Relaxed structures from a DFT study of Ru(CH2CHCHCH) adsorbed on Ru(0001)

They can include metastable forms and reference structures, such as a clean host or a free molecule. Learned potentials proposed many of the starting structures, and made any amorphous part.

A slab (C4H5Ru65), relaxed in rev-vdW-DF2 with the first 32 atoms held:
74
Lattice="10.8425 0 0 -5.4212 9.3898 0 0 0 25" pbc="T T F"
Ru 0 1.565 6
Ru 2.711 1.565 6
Ru 5.421 1.565 6
Ru 8.132 1.565 6
Ru -1.355 3.912 6
Ru 1.355 3.912 6
Ru 4.066 3.912 6
Ru 6.777 3.912 6
Ru -2.711 6.26 6
Ru 0 6.26 6
Ru 2.711 6.26 6
Ru 5.421 6.26 6
Ru -4.066 8.607 6
Ru -1.355 8.607 6
Ru 1.355 8.607 6
Ru 4.066 8.607 6
Ru 1.355 0.783 8.138
Ru 4.066 0.783 8.138
Ru 6.777 0.783 8.138
Ru 9.487 0.783 8.138
Ru 0 3.13 8.138
Ru 2.711 3.13 8.138
Ru 5.421 3.13 8.138
Ru 8.132 3.13 8.138
Ru -1.355 5.477 8.138
Ru 1.355 5.477 8.138
Ru 4.066 5.477 8.138
Ru 6.777 5.477 8.138
Ru -2.711 7.825 8.138
Ru 0 7.825 8.138
Ru 2.711 7.825 8.138
Ru 5.421 7.825 8.138
Ru 4.065 8.605 10.249
Ru 0.006 1.56 10.268
Ru 2.72 1.575 10.259
Ru 5.426 1.551 10.263
Ru 8.13 1.564 10.259
Ru -1.346 3.903 10.271
Ru 1.356 3.904 10.271
Ru 4.079 3.916 10.285
Ru 6.776 3.913 10.267
Ru -2.712 6.246 10.274
Ru 2.72 6.244 10.281
Ru 0.006 6.253 10.273
Ru 5.437 6.253 10.262
Ru -4.065 8.608 10.272
Ru -1.348 8.604 10.267
Ru 1.358 8.603 10.263
Ru 4.053 0.784 12.329
Ru 6.791 0.777 12.329
Ru 2.725 3.141 12.338
Ru 5.422 3.07 12.327
Ru 8.124 3.148 12.338
Ru -1.355 5.455 12.337
Ru 1.34 5.465 12.339
Ru -2.667 7.846 12.325
Ru 0.011 7.815 12.326
Ru 2.659 7.828 12.324
Ru 1.502 0.737 12.372
Ru 9.336 0.712 12.36
Ru 0.005 3.236 12.407
Ru 6.83 5.421 12.406
Ru 4.032 5.471 12.376
Ru 5.429 7.858 12.431
C 5.558 6.215 13.802
Ru 0.013 1.293 14.073
H 4.613 5.68 14.233
C 5.959 7.401 14.537
H -3.814 7.515 14.763
H 4.008 8.146 15.124
C 5.084 8.352 15.162
C 0.115 0.097 15.886
H 1.164 0.123 16.206
H 10.245 0.575 16.568

A slab (C4H5Ru65), relaxed in rev-vdW-DF2 with the first 32 atoms held:
74
Lattice="10.8425 0 0 -5.4212 9.3898 0 0 0 25" pbc="T T F"
Ru 0 1.565 6
Ru 2.711 1.565 6
Ru 5.421 1.565 6
Ru 8.132 1.565 6
Ru -1.355 3.912 6
Ru 1.355 3.912 6
Ru 4.066 3.912 6
Ru 6.777 3.912 6
Ru -2.711 6.26 6
Ru 0 6.26 6
Ru 2.711 6.26 6
Ru 5.421 6.26 6
Ru -4.066 8.607 6
Ru -1.355 8.607 6
Ru 1.355 8.607 6
Ru 4.066 8.607 6
Ru 1.355 0.783 8.138
Ru 4.066 0.783 8.138
Ru 6.777 0.783 8.138
Ru 9.487 0.783 8.138
Ru 0 3.13 8.138
Ru 2.711 3.13 8.138
Ru 5.421 3.13 8.138
Ru 8.132 3.13 8.138
Ru -1.355 5.477 8.138
Ru 1.355 5.477 8.138
Ru 4.066 5.477 8.138
Ru 6.777 5.477 8.138
Ru -2.711 7.825 8.138
Ru 0 7.825 8.138
Ru 2.711 7.825 8.138
Ru 5.421 7.825 8.138
Ru 4.077 3.917 10.229
Ru 0.001 1.559 10.273
Ru 2.716 1.567 10.261
Ru 5.423 1.567 10.262
Ru 8.146 1.567 10.277
Ru -1.363 3.904 10.274
Ru 1.368 3.912 10.263
Ru 6.778 3.901 10.268
Ru -2.698 6.251 10.258
Ru -0.002 6.261 10.279
Ru 2.719 6.251 10.268
Ru 5.42 6.262 10.27
Ru -4.072 8.596 10.257
Ru -1.356 8.608 10.283
Ru 1.357 8.611 10.261
Ru 4.072 8.607 10.268
Ru 9.452 0.749 12.333
Ru 6.798 0.79 12.329
Ru 5.393 3.115 12.324
Ru 8.107 3.136 12.331
Ru -1.357 5.468 12.341
Ru 1.36 5.518 12.33
Ru 4.061 5.463 12.324
Ru 6.774 5.474 12.328
Ru 2.696 7.832 12.332
Ru 5.391 7.808 12.34
Ru 1.349 0.77 12.409
Ru 4.103 0.904 12.379
Ru -0.009 3.148 12.36
Ru 2.688 3.13 12.402
Ru -2.85 7.715 12.371
Ru 0.101 7.768 12.38
C 1.467 2.398 13.872
Ru -1.535 8.555 14.091
H 0.479 2.934 14.211
C 1.693 1.24 14.676
H 0.844 0.808 15.224
C 3.019 0.882 15.191
H 3.753 1.696 15.187
C -2.182 9.142 16.035
H -3.033 8.531 16.355
H -1.33 9.156 16.723

A slab (C4H5Ru65), relaxed in rev-vdW-DF2 with the first 32 atoms held:
74
Lattice="10.8425 0 0 -5.4212 9.3898 0 0 0 25" pbc="T T F"
Ru 0 1.565 6
Ru 2.711 1.565 6
Ru 5.421 1.565 6
Ru 8.132 1.565 6
Ru -1.355 3.912 6
Ru 1.355 3.912 6
Ru 4.066 3.912 6
Ru 6.777 3.912 6
Ru -2.711 6.26 6
Ru 0 6.26 6
Ru 2.711 6.26 6
Ru 5.421 6.26 6
Ru -4.066 8.607 6
Ru -1.355 8.607 6
Ru 1.355 8.607 6
Ru 4.066 8.607 6
Ru 1.355 0.783 8.138
Ru 4.066 0.783 8.138
Ru 6.777 0.783 8.138
Ru 9.487 0.783 8.138
Ru 0 3.13 8.138
Ru 2.711 3.13 8.138
Ru 5.421 3.13 8.138
Ru 8.132 3.13 8.138
Ru -1.355 5.477 8.138
Ru 1.355 5.477 8.138
Ru 4.066 5.477 8.138
Ru 6.777 5.477 8.138
Ru -2.711 7.825 8.138
Ru 0 7.825 8.138
Ru 2.711 7.825 8.138
Ru 5.421 7.825 8.138
Ru 2.727 1.552 10.237
Ru 2.697 6.271 10.242
Ru 0.008 1.551 10.283
Ru 5.419 1.56 10.289
Ru 8.141 1.556 10.266
Ru -1.353 3.909 10.268
Ru 1.362 3.913 10.264
Ru 4.065 3.909 10.258
Ru 6.785 3.915 10.271
Ru -2.701 6.263 10.259
Ru 0.011 6.251 10.268
Ru 5.429 6.26 10.277
Ru -4.067 8.601 10.287
Ru -1.343 8.605 10.268
Ru 1.353 8.609 10.276
Ru 4.075 8.602 10.271
Ru 6.781 0.774 12.329
Ru 9.495 0.767 12.34
Ru -0.023 3.145 12.318
Ru 8.151 3.111 12.33
Ru 3.937 5.441 12.344
Ru -1.363 5.469 12.332
Ru 1.371 5.48 12.328
Ru -2.694 7.789 12.329
Ru -0.005 7.824 12.335
Ru 2.7 7.843 12.336
Ru 4.12 0.734 12.402
Ru 1.326 0.765 12.378
Ru 5.454 3.143 12.38
Ru 2.702 3.156 12.383
Ru 6.928 5.412 12.376
Ru 5.419 7.926 12.401
C 2.864 1.538 13.81
Ru 5.359 5.904 14.081
H 1.96 0.959 14.249
H 5.278 2.547 14.585
C 3.121 2.75 14.561
C 4.444 3.248 14.801
H 2.317 3.164 15.184
C 4.751 4.435 15.537
H 5.702 4.404 16.096
H 3.917 4.891 16.092

A slab (C4H5Ru65), relaxed in rev-vdW-DF2 with the first 32 atoms held:
74
Lattice="10.8425 0 0 -5.4212 9.3898 0 0 0 25" pbc="T T F"
Ru 0 1.565 6
Ru 2.711 1.565 6
Ru 5.421 1.565 6
Ru 8.132 1.565 6
Ru -1.355 3.912 6
Ru 1.355 3.912 6
Ru 4.066 3.912 6
Ru 6.777 3.912 6
Ru -2.711 6.26 6
Ru 0 6.26 6
Ru 2.711 6.26 6
Ru 5.421 6.26 6
Ru -4.066 8.607 6
Ru -1.355 8.607 6
Ru 1.355 8.607 6
Ru 4.066 8.607 6
Ru 1.355 0.783 8.138
Ru 4.066 0.783 8.138
Ru 6.777 0.783 8.138
Ru 9.487 0.783 8.138
Ru 0 3.13 8.138
Ru 2.711 3.13 8.138
Ru 5.421 3.13 8.138
Ru 8.132 3.13 8.138
Ru -1.355 5.477 8.138
Ru 1.355 5.477 8.138
Ru 4.066 5.477 8.138
Ru 6.777 5.477 8.138
Ru -2.711 7.825 8.138
Ru 0 7.825 8.138
Ru 2.711 7.825 8.138
Ru 5.421 7.825 8.138
Ru 4.067 3.912 10.24
Ru 0.008 1.569 10.277
Ru 2.719 1.573 10.275
Ru 5.427 1.574 10.272
Ru 8.136 1.56 10.265
Ru -1.341 3.908 10.279
Ru 1.36 3.904 10.278
Ru 6.773 3.918 10.267
Ru -2.702 6.257 10.269
Ru 0.004 6.261 10.277
Ru 2.716 6.263 10.274
Ru 5.428 6.254 10.268
Ru -4.053 8.602 10.266
Ru -1.344 8.614 10.259
Ru 1.366 8.584 10.255
Ru 4.073 8.613 10.254
Ru 1.36 0.779 12.329
Ru 4.022 0.779 12.328
Ru 9.534 0.771 12.328
Ru 0.028 3.134 12.335
Ru 2.726 3.14 12.33
Ru -1.35 5.487 12.334
Ru 4.076 5.47 12.328
Ru 6.782 5.515 12.33
Ru -2.7 7.824 12.334
Ru 5.433 7.829 12.332
Ru 6.784 0.868 12.378
Ru 5.463 3.111 12.409
Ru 8.134 3.122 12.361
Ru 1.357 5.478 12.359
Ru -0.087 7.774 12.379
Ru 2.821 7.763 12.387
C 6.649 2.336 13.923
Ru 1.456 8.397 14.185
H 7.582 2.924 14.281
C 6.36 1.238 14.832
H 5.299 1.052 15.041
C 7.326 0.555 15.643
H 8.368 0.89 15.584
C 1.59 8.734 16.322
H 0.568 8.548 16.671
H 2.374 8.228 16.887

A slab (C4H5Ru65), relaxed in rev-vdW-DF2 with the first 32 atoms held:
74
Lattice="10.8425 0 0 -5.4212 9.3898 0 0 0 25" pbc="T T F"
Ru 0 1.565 6
Ru 2.711 1.565 6
Ru 5.421 1.565 6
Ru 8.132 1.565 6
Ru -1.355 3.912 6
Ru 1.355 3.912 6
Ru 4.066 3.912 6
Ru 6.777 3.912 6
Ru -2.711 6.26 6
Ru 0 6.26 6
Ru 2.711 6.26 6
Ru 5.421 6.26 6
Ru -4.066 8.607 6
Ru -1.355 8.607 6
Ru 1.355 8.607 6
Ru 4.066 8.607 6
Ru 1.355 0.783 8.138
Ru 4.066 0.783 8.138
Ru 6.777 0.783 8.138
Ru 9.487 0.783 8.138
Ru 0 3.13 8.138
Ru 2.711 3.13 8.138
Ru 5.421 3.13 8.138
Ru 8.132 3.13 8.138
Ru -1.355 5.477 8.138
Ru 1.355 5.477 8.138
Ru 4.066 5.477 8.138
Ru 6.777 5.477 8.138
Ru -2.711 7.825 8.138
Ru 0 7.825 8.138
Ru 2.711 7.825 8.138
Ru 5.421 7.825 8.138
Ru 2.726 1.566 10.248
Ru 1.351 8.591 10.248
Ru 0.006 1.561 10.275
Ru 5.429 1.563 10.277
Ru 8.128 1.562 10.28
Ru -1.355 3.912 10.273
Ru 1.359 3.907 10.264
Ru 4.055 3.91 10.253
Ru 6.79 3.91 10.264
Ru -2.701 6.258 10.272
Ru 0.004 6.25 10.272
Ru 2.717 6.253 10.268
Ru 5.425 6.255 10.268
Ru -4.068 8.604 10.277
Ru -1.357 8.617 10.28
Ru 4.068 8.601 10.264
Ru 9.488 0.78 12.331
Ru -0.036 3.141 12.325
Ru -1.351 5.481 12.33
Ru 1.371 5.462 12.334
Ru 4.066 5.457 12.333
Ru 6.78 5.491 12.331
Ru -2.703 7.803 12.33
Ru -0.009 7.812 12.329
Ru 2.698 7.831 12.331
Ru 5.416 7.809 12.328
Ru 4.062 0.741 12.419
Ru 6.877 0.708 12.369
Ru 1.345 0.757 12.37
Ru 8.137 3.106 12.365
Ru 2.677 3.171 12.409
Ru 5.442 3.255 12.391
C 2.721 1.634 13.804
H 1.695 1.101 14.146
Ru 5.707 1.856 14.221
C 3.624 1.557 14.964
H 3.861 3.704 15.252
H 3.628 0.615 15.53
C 4.209 2.716 15.569
C 5.432 2.583 16.266
H 5.954 3.476 16.611
H 5.655 1.658 16.815
